Relaxed crystal structures

BaCaSi2O6 (P4/mmm), relaxed in r2SCAN:
{"group": "P4/mmm", "cell": {"a": 3.684, "c": 7.379}, "sites": [["Ba", "1a", 0, 0, 0], ["Ca", "1b", 0, 0, 0.5], ["Si", "2h", 0.5, 0.5, 0.2641], ["O", "1c", 0.5, 0.5, 0], ["O", "1d", 0.5, 0.5, 0.5], ["O", "4i", 0, 0.5, 0.268]]}

BaAl2ThO6 (P4/mmm), relaxed in r2SCAN:
{"group": "P4/mmm", "cell": {"a": 3.834, "c": 7.622}, "sites": [["Ba", "1a", 0, 0, 0], ["Th", "1b", 0, 0, 0.5], ["Al", "2h", 0.5, 0.5, 0.2501], ["O", "1c", 0.5, 0.5, 0], ["O", "1d", 0.5, 0.5, 0.5], ["O", "4i", 0, 0.5, 0.2757]]}

BaCaTa2O6 (P4/mmm), relaxed in r2SCAN:
{"group": "P4/mmm", "cell": {"a": 4.044, "c": 8.069}, "sites": [["Ba", "1a", 0, 0, 0], ["Ca", "1b", 0, 0, 0.5], ["Ta", "2h", 0.5, 0.5, 0.2556], ["O", "1c", 0.5, 0.5, 0], ["O", "1d", 0.5, 0.5, 0.5], ["O", "4i", 0, 0.5, 0.2609]]}
